Relaxed point defects in BePAlSe (P3m1)

Each is one defect in a periodic cell, named by the atoms that it adds and removes. Nearby atoms may have rearranged, and its site needn't be the most stable one. Unless it was free, the lattice is the bulk crystal's, which may come from another functional.

One Se vacancy (Al14Be14P14Se13, charge +2), relaxed in r2SCAN+rVV10:
55
Lattice="-7.5429 -6.5324 0 -9.4287 3.2662 0 0 0 -12.3342" pbc="T T T"
Be -11.353 -4.366 -12.191
Be -9.435 -1.082 -12.226
Be -5.632 -1.123 -12.191
Be -1.877 -1.052 -12.191
Be -8.026 -4.076 -12.082
Be -12.721 -0.816 -12.083
Be -7.542 1.628 -12.083
P -11.321 -4.355 -10.066
P -7.565 -4.34 -10.076
P -13.173 -1.076 -10.073
P -9.427 -1.086 -10.084
P -5.652 -1.094 -10.067
P -1.882 -1.082 -10.066
P -7.543 2.154 -10.074
Al -15.084 -2.173 -9.362
Al -11.295 -2.186 -9.252
Al -7.54 -2.154 -9.253
Al -9.445 1.086 -9.253
Al -9.443 -5.445 -9.249
Al -3.766 -2.157 -9.25
Al -5.644 1.08 -9.25
P -9.444 -5.447 -6.857
P -15.092 -2.176 -6.908
P -11.309 -2.184 -6.86
P -7.548 -2.163 -6.86
P -3.779 -2.164 -6.857
P -9.45 1.085 -6.86
P -5.655 1.083 -6.857
Al -11.323 -4.359 -6.074
Al -7.56 -4.35 -6.129
Al -13.195 -1.086 -6.132
Al -9.435 -1.091 -6.078
Al -5.664 -1.092 -6.071
Al -1.894 -1.089 -6.074
Al -7.552 2.161 -6.132
Se -11.31 -4.355 -3.614
Se -7.546 -4.353 -3.626
Se -13.192 -1.084 -3.629
Se -9.429 -1.087 -3.622
Se -5.661 -1.084 -3.611
Se -1.888 -1.09 -3.614
Se -7.544 2.17 -3.63
Be -15.08 -2.173 -3.523
Be -9.441 -5.452 -2.889
Be -11.296 -2.186 -2.892
Be -7.54 -2.154 -2.892
Be -3.774 -2.156 -2.894
Be -9.446 1.089 -2.892
Be -5.636 1.09 -2.891
Se -9.47 -5.435 -0.684
Se -11.302 -2.192 -0.688
Se -3.753 -2.157 -0.689
Se -7.542 -2.149 -0.686
Se -9.456 1.101 -0.687
Se -5.641 1.063 -0.685

One Se vacancy (Al14Be14P14Se13, charge -2), loosely relaxed in r2SCAN+rVV10:
55
Lattice="-7.5429 -6.5324 0 -9.4287 3.2662 0 0 0 -12.3342" pbc="T T T"
Be -11.292 -4.388 -12.264
Be -9.4 -1.151 -12.318
Be -13.221 -1.112 -12.26
Be -5.689 -1.135 -12.314
Be -7.541 -4.391 -12.242
Be -1.867 -1.08 -12.229
Be -7.551 2.187 -12.228
P -11.268 -4.358 -10.087
P -7.539 -4.319 -10.091
P -13.228 -1.082 -10.083
P -9.42 -1.077 -10.148
P -5.669 -1.074 -10.143
P -1.876 -1.032 -10.058
P -7.536 2.239 -10.057
Al -11.313 -2.156 -9.307
Al -7.543 -2.148 -9.263
Al -3.771 -2.147 -9.297
Al -9.419 1.103 -9.297
Al -5.644 1.114 -9.306
Al -9.371 -5.379 -9.144
Al -15.128 -2.106 -9.149
P -7.551 -2.159 -6.887
P -11.336 -2.123 -6.911
P -3.764 -2.102 -6.898
P -9.426 1.157 -6.899
P -5.653 1.175 -6.908
P -9.292 -5.281 -6.693
P -15.215 -2.018 -6.703
Al -11.3 -4.308 -6.054
Al -13.211 -1.033 -6.06
Al -9.425 -1.04 -6.142
Al -5.686 -1.023 -6.14
Al -1.878 -0.992 -6.095
Al -7.545 2.273 -6.094
Al -7.528 -4.085 -5.335
Se -9.448 -1.158 -3.691
Se -1.873 -1.197 -3.652
Se -5.631 -1.084 -3.684
Se -11.298 -4.343 -3.643
Se -13.24 -1.078 -3.649
Se -7.535 2.056 -3.649
Be -7.517 -2.361 -3.251
Be -11.391 -2.196 -2.955
Be -3.766 -2.232 -2.928
Be -9.42 0.984 -2.94
Be -5.598 1.101 -2.92
Be -8.612 -5.785 -2.789
Be -15.878 -2.53 -2.787
Se -7.538 -2.267 -0.882
Se -9.384 -5.468 -0.71
Se -15.126 -2.205 -0.702
Se -11.332 -2.196 -0.713
Se -3.764 -2.188 -0.698
Se -9.417 1.053 -0.705
Se -5.655 1.078 -0.698

One Se vacancy (Al14Be14P14Se13, charge +1, atomic moments summing to 0.3 μB), loosely relaxed in r2SCAN+rVV10:
55
Lattice="-7.5429 -6.5324 0 -9.4287 3.2662 0 0 0 -12.3342" pbc="T T T"
Be -11.34 -4.361 -12.215
Be -7.886 -4.153 -12.161
Be -9.434 -1.074 -12.234
Be -5.638 -1.117 -12.215
Be -1.877 -1.059 -12.214
Be -12.843 -0.888 -12.155
Be -7.542 1.769 -12.157
P -11.316 -4.353 -10.08
P -7.554 -4.346 -10.107
P -13.182 -1.079 -10.101
P -9.426 -1.085 -10.09
P -5.653 -1.091 -10.08
P -1.883 -1.084 -10.081
P -7.541 2.164 -10.105
Al -9.433 -5.442 -9.264
Al -15.082 -2.172 -9.35
Al -11.304 -2.178 -9.263
Al -7.539 -2.164 -9.266
Al -3.768 -2.164 -9.261
Al -9.435 1.092 -9.265
Al -5.648 1.089 -9.263
P -9.435 -5.441 -6.866
P -15.095 -2.176 -6.921
P -11.326 -2.174 -6.865
P -7.551 -2.178 -6.868
P -3.782 -2.175 -6.864
P -9.434 1.094 -6.868
P -5.666 1.092 -6.864
Al -11.322 -4.356 -6.086
Al -7.543 -4.362 -6.089
Al -13.219 -1.094 -6.089
Al -9.437 -1.09 -6.091
Al -5.668 -1.09 -6.085
Al -1.894 -1.091 -6.088
Al -7.551 2.185 -6.085
Se -11.315 -4.353 -3.626
Se -7.517 -4.373 -3.611
Se -13.232 -1.107 -3.61
Se -9.431 -1.089 -3.636
Se -5.661 -1.093 -3.625
Se -1.886 -1.091 -3.629
Se -7.544 2.207 -3.607
Be -9.425 -5.435 -2.906
Be -15.087 -2.171 -2.882
Be -11.319 -2.165 -2.906
Be -7.547 -2.181 -2.905
Be -3.766 -2.184 -2.905
Be -9.421 1.095 -2.907
Be -5.661 1.09 -2.905
Se -9.457 -5.439 -0.698
Se -11.301 -2.185 -0.7
Se -7.546 -2.152 -0.697
Se -3.752 -2.162 -0.697
Se -9.458 1.094 -0.701
Se -5.639 1.064 -0.699

One Se vacancy (Al14Be14P14Se13, charge -1, atomic moments summing to 0.4 μB), loosely relaxed in r2SCAN+rVV10:
55
Lattice="-7.5429 -6.5324 0 -9.4287 3.2662 0 0 0 -12.3342" pbc="T T T"
Be -11.285 -4.362 -12.273
Be -13.221 -1.095 -12.266
Be -9.429 -1.113 -12.267
Be -5.661 -1.094 -12.264
Be -1.857 -1.066 -12.253
Be -7.552 2.198 -12.25
Be -7.539 -4.393 -12.237
P -11.275 -4.365 -10.102
P -7.536 -4.337 -10.094
P -13.223 -1.092 -10.097
P -9.419 -1.097 -10.107
P -5.673 -1.09 -10.102
P -1.875 -1.06 -10.087
P -7.536 2.213 -10.086
Al -11.322 -2.173 -9.299
Al -3.766 -2.165 -9.297
Al -9.418 1.092 -9.303
Al -5.643 1.104 -9.308
Al -9.384 -5.413 -9.204
Al -7.544 -2.184 -9.227
Al -15.115 -2.142 -9.201
P -11.34 -2.165 -6.895
P -3.772 -2.156 -6.891
P -9.421 1.1 -6.901
P -5.65 1.115 -6.903
P -9.343 -5.37 -6.771
P -7.552 -2.253 -6.813
P -15.187 -2.104 -6.767
Al -11.304 -4.349 -6.062
Al -13.225 -1.079 -6.071
Al -9.425 -1.09 -6.135
Al -5.687 -1.076 -6.133
Al -1.881 -1.06 -6.112
Al -7.538 2.208 -6.11
Al -7.553 -4.323 -5.5
Se -9.47 -1.126 -3.665
Se -5.628 -1.065 -3.66
Se -1.851 -1.137 -3.657
Se -7.545 2.113 -3.654
Se -11.257 -4.349 -3.639
Se -13.296 -1.076 -3.642
Be -8.724 -5.615 -2.906
Be -15.679 -2.344 -2.904
Be -11.407 -2.2 -2.928
Be -3.766 -2.208 -2.9
Be -7.537 -2.003 -2.941
Be -9.423 1.032 -2.919
Be -5.591 1.131 -2.905
Se -9.356 -5.435 -0.76
Se -7.541 -2.2 -0.762
Se -15.136 -2.172 -0.737
Se -11.332 -2.178 -0.707
Se -3.764 -2.165 -0.689
Se -9.418 1.071 -0.698
Se -5.645 1.102 -0.694

One P vacancy (Al14Be14P13Se14, charge +3), relaxed in r2SCAN+rVV10:
55
Lattice="-7.5429 -6.5324 0 -9.4287 3.2662 0 0 0 -12.3342" pbc="T T T"
Be -11.332 -4.344 -12.288
Be -13.184 -1.074 -12.286
Be -9.453 -1.095 -12.288
Be -5.635 -1.091 -12.29
Be -1.876 -1.113 -12.287
Be -7.549 2.151 -12.289
P -11.313 -4.316 -10.126
P -13.189 -1.053 -10.121
P -9.461 -1.116 -10.12
P -5.619 -1.127 -10.126
P -1.846 -1.101 -10.122
P -7.58 2.155 -10.124
Al -5.656 1.082 -9.289
Al -11.321 -2.166 -9.212
Al -3.747 -2.178 -9.21
Al -9.436 1.073 -9.209
Al -9.825 -5.668 -9.1
Al -14.678 -2.407 -9.098
Al -7.54 -1.722 -9.094
P -5.661 1.088 -6.885
P -9.451 -5.45 -6.826
P -15.074 -2.191 -6.827
P -11.322 -2.178 -6.843
P -7.543 -2.164 -6.82
P -3.771 -2.175 -6.842
P -9.435 1.084 -6.842
Al -7.547 -4.364 -6.103
Al -11.348 -4.348 -6.035
Al -13.188 -1.079 -6.028
Al -9.454 -1.087 -6.027
Al -5.636 -1.074 -6.035
Al -1.885 -1.114 -6.026
Al -7.543 2.14 -6.036
Se -7.537 -4.358 -3.654
Se -11.319 -4.354 -3.608
Se -13.194 -1.087 -3.604
Se -9.428 -1.091 -3.603
Se -5.647 -1.086 -3.608
Se -1.878 -1.095 -3.601
Se -7.536 2.167 -3.608
Be -9.44 -5.448 -2.911
Be -15.063 -2.185 -2.908
Be -11.311 -2.175 -2.877
Be -7.535 -2.158 -2.909
Be -3.763 -2.174 -2.877
Be -9.42 1.088 -2.876
Be -5.651 1.09 -2.876
Se -9.437 -5.446 -0.681
Se -15.079 -2.179 -0.678
Se -11.323 -2.177 -0.678
Se -7.542 -2.171 -0.678
Se -3.763 -2.17 -0.677
Se -9.425 1.081 -0.675
Se -5.656 1.088 -0.679
Be -7.546 -4.36 -0.533

One P vacancy (Al14Be14P13Se14, charge -3), relaxed in r2SCAN+rVV10:
55
Lattice="-7.5429 -6.5324 0 -9.4287 3.2662 0 0 0 -12.3342" pbc="T T T"
Be -13.168 -1.078 -12.274
Be -11.289 -4.358 -12.2
Be -7.516 -4.357 -12.192
Be -9.429 -1.084 -12.199
Be -5.649 -1.087 -12.212
Be -1.887 -1.088 -12.197
Be -7.526 2.188 -12.192
P -13.152 -1.058 -10.172
P -7.468 -4.361 -10.051
P -5.642 -1.088 -10.067
P -7.504 2.225 -10.051
P -11.273 -4.345 -10.05
P -9.419 -1.077 -10.048
P -1.874 -1.078 -10.045
Al -9.361 -5.421 -9.216
Al -7.536 -2.178 -9.22
Al -3.762 -2.194 -9.207
Al -11.334 -2.149 -9.21
Al -9.384 1.123 -9.227
Al -5.632 1.095 -9.229
Al -14.956 -2.113 -9.083
P -9.228 -5.419 -6.817
P -3.82 -2.407 -6.837
P -11.597 -2.103 -6.83
P -7.665 -2.123 -6.831
P -5.575 1.043 -6.84
P -9.332 1.218 -6.83
Al -14.144 -1.649 -6.655
Al -11.21 -4.31 -6.185
Al -5.644 -1.157 -6.171
Al -1.947 -1.13 -6.173
Al -9.592 -1.012 -6.152
Al -7.341 2.483 -6.152
Al -7.137 -4.344 -6.13
Se -11.307 -4.354 -3.665
Se -13.227 -1.109 -3.655
Se -9.459 -1.082 -3.651
Se -5.661 -1.108 -3.657
Se -1.893 -1.096 -3.656
Se -7.552 -4.35 -3.591
Se -7.531 2.152 -3.596
Be -9.424 -5.427 -2.893
Be -3.776 -2.253 -2.91
Be -15.044 -2.157 -2.86
Be -7.551 -2.188 -2.896
Be -11.386 -2.143 -2.903
Be -9.411 1.095 -2.892
Be -5.662 1.085 -2.898
Se -9.416 -5.441 -0.668
Se -15.077 -2.172 -0.652
Se -11.288 -2.184 -0.685
Se -7.54 -2.16 -0.671
Se -3.764 -2.152 -0.689
Se -9.43 1.1 -0.666
Se -5.635 1.098 -0.671

One P vacancy (Al14Be14P13Se14, charge +1), relaxed in r2SCAN+rVV10:
55
Lattice="-7.5429 -6.5324 0 -9.4287 3.2662 0 0 0 -12.3342" pbc="T T T"
Be -11.326 -4.335 -12.212
Be -9.472 -1.119 -12.218
Be -5.624 -1.093 -12.213
Be -1.843 -1.105 -12.219
Be -13.203 -1.04 -12.219
Be -7.549 2.153 -12.212
P -11.226 -4.396 -10.064
P -9.435 -1.205 -10.068
P -5.713 -1.151 -10.064
P -13.299 -1.026 -10.069
P -1.789 -1.022 -10.07
P -7.536 2.274 -10.066
Al -11.407 -2.196 -9.272
Al -3.734 -2.097 -9.265
Al -9.367 1.023 -9.279
Al -5.655 1.074 -9.261
Al -9.227 -5.343 -9.244
Al -7.557 -2.433 -9.248
Al -15.284 -2.038 -9.244
P -9.409 -5.437 -6.852
P -15.116 -2.169 -6.852
P -11.344 -2.187 -6.867
P -7.548 -2.212 -6.855
P -3.764 -2.167 -6.864
P -9.421 1.065 -6.873
P -5.659 1.08 -6.863
Al -11.318 -4.365 -6.083
Al -13.215 -1.083 -6.087
Al -9.445 -1.116 -6.094
Al -5.66 -1.101 -6.085
Al -1.869 -1.1 -6.086
Al -7.549 2.165 -6.088
Al -7.549 -4.364 -6.018
Se -11.311 -4.361 -3.62
Se -7.537 -4.356 -3.587
Se -13.199 -1.082 -3.626
Se -9.431 -1.097 -3.629
Se -5.656 -1.091 -3.62
Se -1.868 -1.094 -3.624
Se -7.536 2.175 -3.624
Be -9.435 -5.45 -2.896
Be -15.063 -2.18 -2.893
Be -11.319 -2.175 -2.875
Be -7.541 -2.157 -2.891
Be -3.759 -2.165 -2.875
Be -9.413 1.084 -2.871
Be -5.652 1.09 -2.865
Se -9.433 -5.441 -0.673
Se -15.079 -2.174 -0.668
Se -11.344 -2.169 -0.669
Se -7.541 -2.167 -0.664
Se -3.749 -2.149 -0.67
Se -9.414 1.068 -0.662
Se -5.652 1.092 -0.653
Be -7.545 -4.356 -0.426

One P vacancy (Al14Be14P13Se14, charge -1), loosely relaxed in r2SCAN+rVV10:
55
Lattice="-7.5429 -6.5324 0 -9.4287 3.2662 0 0 0 -12.3342" pbc="T T T"
Be -7.591 -4.323 -12.295
Be -11.315 -4.348 -12.243
Be -13.253 -1.089 -12.196
Be -9.449 -1.069 -12.231
Be -5.668 -1.082 -12.225
Be -1.904 -1.098 -12.226
Be -7.561 2.237 -12.159
P -7.673 -4.27 -10.165
P -11.355 -4.318 -10.089
P -1.928 -1.09 -10.064
P -9.49 -1.016 -10.072
P -5.687 -1.048 -10.069
P -13.294 -1.086 -10.032
P -7.58 2.298 -9.974
Al -9.488 -5.436 -9.289
Al -11.363 -2.141 -9.257
Al -7.604 -2.108 -9.29
Al -3.815 -2.178 -9.221
Al -5.689 1.143 -9.243
Al -9.441 1.154 -9.206
Al -15.281 -1.995 -9.141
P -9.325 -5.535 -6.898
P -7.549 -2.219 -6.899
P -11.341 -2.136 -6.854
Al -7.136 -4.561 -6.763
P -3.825 -2.437 -6.816
P -5.57 1.087 -6.845
P -9.255 1.227 -6.797
Al -11.174 -4.35 -6.121
Al -13.496 -1.544 -6.054
Al -1.895 -1.213 -6.109
Al -5.638 -1.133 -6.118
Al -9.392 -1.025 -6.091
Al -7.265 2.505 -5.97
Se -7.445 -4.414 -3.787
Se -11.269 -4.367 -3.641
Se -13.203 -1.13 -3.595
Se -9.412 -1.102 -3.628
Se -5.636 -1.094 -3.634
Se -1.875 -1.128 -3.635
Se -7.509 2.148 -3.542
Be -9.342 -5.443 -2.948
Be -11.31 -2.187 -2.875
Be -7.502 -2.247 -2.946
Be -3.768 -2.2 -2.881
Be -9.405 1.075 -2.856
Be -5.633 1.086 -2.85
Be -15.093 -2.179 -2.833
Se -9.434 -5.442 -0.721
Se -11.337 -2.158 -0.662
Se -7.555 -2.155 -0.723
Se -3.79 -2.176 -0.669
Se -15.12 -2.152 -0.637
Se -9.433 1.112 -0.645
Se -5.665 1.108 -0.64

One P vacancy (Al14Be14P13Se14, charge -2, atomic moments summing to 0.4 μB), loosely relaxed in r2SCAN+rVV10:
55
Lattice="-7.5429 -6.5324 0 -9.4287 3.2662 0 0 0 -12.3342" pbc="T T T"
Be -7.58 -4.336 -12.274
Be -11.315 -4.354 -12.223
Be -13.248 -1.099 -12.2
Be -9.456 -1.078 -12.222
Be -5.67 -1.086 -12.226
Be -1.904 -1.096 -12.214
Be -7.555 2.211 -12.174
P -7.607 -4.303 -10.154
P -11.331 -4.333 -10.07
P -5.68 -1.065 -10.075
P -1.912 -1.09 -10.056
P -9.482 -1.044 -10.067
P -13.282 -1.091 -10.049
P -7.559 2.268 -10.011
Al -9.435 -5.427 -9.266
Al -7.59 -2.14 -9.275
Al -3.803 -2.183 -9.217
Al -11.372 -2.147 -9.237
Al -9.421 1.134 -9.216
Al -5.675 1.122 -9.241
Al -15.222 -2.055 -9.073
P -9.198 -5.461 -6.878
P -7.579 -2.203 -6.889
P -3.803 -2.36 -6.824
P -11.465 -2.124 -6.836
P -5.543 1.09 -6.85
P -9.272 1.192 -6.813
Al -6.928 -4.515 -6.656
Al -11.141 -4.341 -6.143
Al -13.718 -1.482 -6.112
Al -5.651 -1.119 -6.143
Al -1.877 -1.148 -6.135
Al -9.464 -1.048 -6.113
Al -7.297 2.515 -6.076
Se -7.494 -4.392 -3.702
Se -11.279 -4.367 -3.645
Se -13.224 -1.122 -3.615
Se -9.432 -1.105 -3.632
Se -5.652 -1.102 -3.645
Se -1.881 -1.114 -3.639
Se -7.523 2.149 -3.576
Be -9.355 -5.429 -2.916
Be -7.524 -2.252 -2.924
Be -11.338 -2.178 -2.89
Be -3.775 -2.21 -2.894
Be -9.407 1.08 -2.876
Be -5.651 1.085 -2.877
Be -15.109 -2.175 -2.84
Se -9.445 -5.446 -0.695
Se -11.338 -2.168 -0.669
Se -7.562 -2.156 -0.702
Se -3.787 -2.178 -0.671
Se -9.439 1.103 -0.657
Se -5.662 1.102 -0.658
Se -15.115 -2.168 -0.641

One Al vacancy (Al13Be14P14Se14, charge -3), relaxed in r2SCAN+rVV10:
55
Lattice="-7.5429 -6.5324 0 -9.4287 3.2662 0 0 0 -12.3342" pbc="T T T"
Be -11.307 -4.366 -12.216
Be -7.544 -4.357 -12.2
Be -13.206 -1.099 -12.218
Be -9.421 -1.09 -12.22
Be -5.67 -1.093 -12.219
Be -1.892 -1.082 -12.22
Be -7.54 2.186 -12.218
P -11.301 -4.361 -10.069
P -7.54 -4.355 -10.071
P -13.211 -1.091 -10.071
P -9.417 -1.094 -10.073
P -5.665 -1.094 -10.071
P -1.882 -1.075 -10.072
P -7.54 2.189 -10.071
Al -11.315 -2.171 -9.242
Al -7.542 -2.186 -9.15
Al -3.766 -2.171 -9.24
Al -9.426 1.09 -9.24
Al -5.654 1.092 -9.236
Al -9.414 -5.433 -9.145
Al -15.094 -2.168 -9.145
P -9.254 -5.337 -6.812
P -7.554 -2.373 -6.816
P -11.302 -2.169 -6.848
P -3.779 -2.198 -6.845
P -15.271 -2.077 -6.812
P -9.449 1.107 -6.846
P -5.662 1.089 -6.84
Al -11.222 -4.418 -6.187
Al -13.295 -1.174 -6.181
Al -9.328 -1.124 -6.178
Al -5.762 -1.149 -6.186
Al -1.917 -0.974 -6.181
Al -7.544 2.289 -6.186
Se -11.3 -4.359 -3.664
Se -7.537 -4.353 -3.673
Se -13.212 -1.091 -3.664
Se -9.418 -1.097 -3.662
Se -5.664 -1.095 -3.664
Se -1.88 -1.075 -3.664
Se -7.542 2.19 -3.665
Be -9.334 -5.382 -2.897
Be -7.537 -2.276 -2.896
Be -11.317 -2.17 -2.928
Be -3.761 -2.165 -2.928
Be -15.169 -2.116 -2.893
Be -9.423 1.09 -2.928
Be -5.654 1.095 -2.925
Se -9.434 -5.44 -0.672
Se -15.08 -2.172 -0.67
Se -11.312 -2.173 -0.697
Se -7.545 -2.165 -0.671
Se -3.776 -2.172 -0.697
Se -9.43 1.1 -0.697
Se -5.656 1.095 -0.695

One Al vacancy (Al13Be14P14Se14, charge -2, atomic moments summing to 0.5 μB), relaxed in r2SCAN+rVV10:
55
Lattice="-7.5429 -6.5324 0 -9.4287 3.2662 0 0 0 -12.3342" pbc="T T T"
Be -11.304 -4.362 -12.225
Be -7.541 -4.352 -12.234
Be -13.213 -1.097 -12.222
Be -9.428 -1.092 -12.23
Be -5.673 -1.093 -12.226
Be -1.887 -1.087 -12.227
Be -7.538 2.18 -12.228
P -11.301 -4.359 -10.068
P -7.528 -4.335 -10.104
P -13.22 -1.094 -10.065
P -9.429 -1.102 -10.08
P -5.676 -1.097 -10.073
P -1.881 -1.091 -10.071
P -7.534 2.178 -10.076
Al -9.419 1.078 -9.255
Al -9.388 -5.432 -9.233
Al -15.113 -2.18 -9.188
Al -11.325 -2.171 -9.246
Al -7.556 -2.177 -9.159
Al -3.779 -2.17 -9.248
Al -5.646 1.084 -9.244
P -9.234 -5.371 -6.866
P -9.407 1.089 -6.856
P -7.588 -2.382 -6.82
P -3.781 -2.152 -6.848
P -15.323 -2.109 -6.834
P -11.363 -2.142 -6.845
P -5.589 1.084 -6.842
Al -9.359 -1.124 -6.153
Al -5.78 -1.148 -6.153
Al -7.503 2.256 -6.158
Al -11.182 -4.35 -6.122
Al -13.35 -1.113 -6.136
Al -1.854 -1.022 -6.122
Se -7.538 -4.354 -3.678
Se -13.223 -1.087 -3.653
Se -9.421 -1.096 -3.657
Se -5.671 -1.092 -3.658
Se -7.532 2.191 -3.66
Se -11.287 -4.354 -3.645
Se -1.874 -1.074 -3.644
Be -9.322 -5.38 -2.882
Be -7.542 -2.276 -2.892
Be -11.316 -2.161 -2.918
Be -3.772 -2.163 -2.919
Be -15.176 -2.119 -2.885
Be -9.413 1.086 -2.92
Be -5.652 1.093 -2.916
Se -9.431 -5.443 -0.668
Se -15.081 -2.176 -0.67
Se -11.319 -2.17 -0.694
Se -7.549 -2.162 -0.676
Se -3.776 -2.171 -0.694
Se -9.427 1.097 -0.698
Se -5.651 1.095 -0.693

One interstitial Se atom (Al14Be14P14Se15, charge -2), loosely relaxed in r2SCAN+rVV10:
57
Lattice="-7.5429 -6.5324 0 -9.4287 3.2662 0 0 0 -12.3342" pbc="T T T"
Be -11.233 -4.352 -12.264
Be -7.515 -4.343 -12.301
Be -13.21 -1.135 -12.259
Be -1.879 -1.077 -12.291
Be -9.451 -1.033 -12.257
Be -7.52 2.173 -12.298
Be -5.644 -1.082 -12.248
P -11.264 -4.34 -10.106
P -7.512 -4.338 -10.128
P -13.191 -1.108 -10.1
P -9.433 -1.056 -10.099
P -5.639 -1.078 -10.106
P -1.878 -1.075 -10.12
P -7.515 2.174 -10.125
Al -9.389 -5.433 -9.272
Al -15.079 -2.18 -9.267
Al -11.296 -2.168 -9.274
Al -3.761 -2.182 -9.306
Al -7.536 -2.148 -9.31
Al -9.413 1.122 -9.27
Al -5.614 1.104 -9.302
P -9.387 -5.456 -6.866
P -15.122 -2.179 -6.861
P -11.304 -2.161 -6.875
P -3.78 -2.187 -6.922
P -7.556 -2.138 -6.928
P -5.625 1.108 -6.918
P -9.413 1.152 -6.864
Al -11.27 -4.361 -6.095
Al -13.227 -1.104 -6.1
Al -5.656 -1.078 -6.11
Al -9.425 -1.03 -6.099
Al -7.554 -4.291 -5.984
Al -1.92 -1.114 -5.986
Al -7.492 2.178 -5.963
Se -16.913 -3.261 -3.769
Se -11.006 -4.328 -3.656
Se -7.582 -3.638 -3.68
Se -2.483 -1.391 -3.666
Se -13.307 -1.328 -3.659
Se -9.572 -0.818 -3.661
Se -6.878 1.849 -3.67
Se -5.661 -1.092 -3.643
Be -9.001 -5.141 -2.954
Be -14.963 -2.689 -2.941
Be -4.105 -2.499 -2.897
Be -11.293 -2.159 -2.933
Be -7.674 -1.679 -2.899
Be -5.136 0.961 -2.9
Be -9.913 1.324 -2.932
Se -9.351 -5.409 -0.744
Se -15.06 -2.222 -0.74
Se -11.298 -2.162 -0.711
Se -3.83 -2.241 -0.69
Se -7.569 -2.059 -0.695
Se -9.463 1.131 -0.738
Se -5.527 1.07 -0.694

One interstitial Se atom (Al14Be14P14Se15, charge -1, atomic moments summing to 0.7 μB), relaxed in r2SCAN+rVV10:
57
Lattice="-7.5429 -6.5324 0 -9.4287 3.2662 0 0 0 -12.3342" pbc="T T T"
Be -11.258 -4.353 -12.254
Be -7.506 -4.365 -12.308
Be -1.859 -1.081 -12.281
Be -9.42 -1.043 -12.272
Be -13.156 -1.119 -12.233
Be -5.618 -1.098 -12.245
Be -7.509 2.172 -12.248
P -7.502 -4.35 -10.14
P -11.265 -4.347 -10.105
P -13.161 -1.107 -10.083
P -9.409 -1.059 -10.118
P -5.609 -1.088 -10.111
P -1.858 -1.089 -10.123
P -7.505 2.169 -10.094
Al -9.386 -5.446 -9.302
Al -15.057 -2.177 -9.282
Al -11.264 -2.175 -9.276
Al -7.513 -2.152 -9.344
Al -3.735 -2.186 -9.301
Al -9.402 1.11 -9.268
Al -5.606 1.089 -9.299
P -7.535 -2.144 -6.97
P -9.409 -5.467 -6.902
P -15.083 -2.185 -6.873
P -11.271 -2.187 -6.869
P -3.757 -2.209 -6.91
P -9.412 1.119 -6.856
P -5.617 1.077 -6.909
Al -11.282 -4.379 -6.081
Al -7.552 -4.32 -6.105
Al -13.184 -1.123 -6.11
Al -9.395 -1.069 -6.071
Al -5.643 -1.115 -6.13
Al -1.907 -1.108 -6.04
Al -7.489 2.157 -6.047
Se -8.191 -3.572 -3.92
Se -7.374 -6.101 -3.725
Se -13.239 -1.243 -3.652
Se -5.649 -1.19 -3.655
Se -11.314 -4.379 -3.627
Se -2.277 -1.24 -3.646
Se -9.538 -0.808 -3.628
Se -7.169 1.829 -3.643
Be -9.365 -5.375 -2.926
Be -14.843 -2.58 -2.857
Be -3.938 -2.394 -2.875
Be -11.301 -2.158 -2.913
Be -5.397 0.894 -2.851
Be -9.552 1.424 -2.942
Be -7.621 -1.808 -2.849
Se -9.391 -5.418 -0.719
Se -15.003 -2.205 -0.688
Se -11.273 -2.167 -0.711
Se -3.773 -2.223 -0.68
Se -7.531 -2.116 -0.687
Se -5.576 1.06 -0.667
Se -9.411 1.158 -0.729

One interstitial P atom (Al14Be14P15Se14, charge +1), loosely relaxed in r2SCAN+rVV10:
57
Lattice="-7.5429 -6.5324 0 -9.4287 3.2662 0 0 0 -12.3342" pbc="T T T"
Be -11.512 -4.324 -12.216
Be -5.6 -1.138 -12.211
Be -1.904 -1.063 -12.225
Be -13.026 -1.042 -12.16
Be -9.455 -1.004 -12.239
Be -7.514 2.072 -12.178
P -7.235 -5.459 -11.759
P -11.251 -4.364 -10.078
P -9.378 -1.092 -10.095
P -5.57 -1.114 -10.079
P -1.846 -1.104 -10.081
P -13.127 -1.107 -10.029
P -7.457 2.124 -10.033
P -7.375 -4.421 -9.846
Al -11.241 -2.189 -9.255
Al -7.473 -2.125 -9.293
Al -9.379 1.083 -9.262
Al -9.401 -5.489 -9.226
Al -3.707 -2.199 -9.231
Al -5.573 1.05 -9.242
Al -14.905 -2.277 -9.109
P -11.279 -2.196 -6.866
P -7.516 -2.214 -6.874
P -5.634 1.047 -6.851
P -9.401 1.072 -6.863
P -9.407 -5.461 -6.829
P -3.748 -2.208 -6.842
P -15.027 -2.217 -6.748
Al -11.311 -4.371 -6.09
Al -9.399 -1.112 -6.093
Al -5.633 -1.128 -6.07
Al -1.864 -1.124 -6.078
Al -7.513 -4.385 -6.05
Al -13.141 -1.11 -6.037
Al -7.513 2.12 -6.039
Se -11.374 -4.328 -3.658
Se -7.546 -4.375 -3.555
Se -13.182 -1.088 -3.591
Se -9.431 -1.08 -3.643
Se -5.643 -1.106 -3.619
Se -1.887 -1.107 -3.636
Se -7.549 2.16 -3.591
Be -9.538 -5.454 -2.984
Be -15.052 -2.189 -2.866
Be -11.3 -2.161 -2.875
Be -3.757 -2.185 -2.857
Be -7.551 -2.13 -2.921
Be -9.43 1.096 -2.866
Be -5.673 1.066 -2.861
Se -9.874 -5.48 -0.832
Se -11.268 -2.158 -0.674
Se -3.76 -2.199 -0.66
Se -7.609 -2.037 -0.727
Se -5.727 0.998 -0.662
Se -9.46 1.146 -0.672
Se -14.683 -2.315 -0.649
Be -8.254 -4.071 -0.456
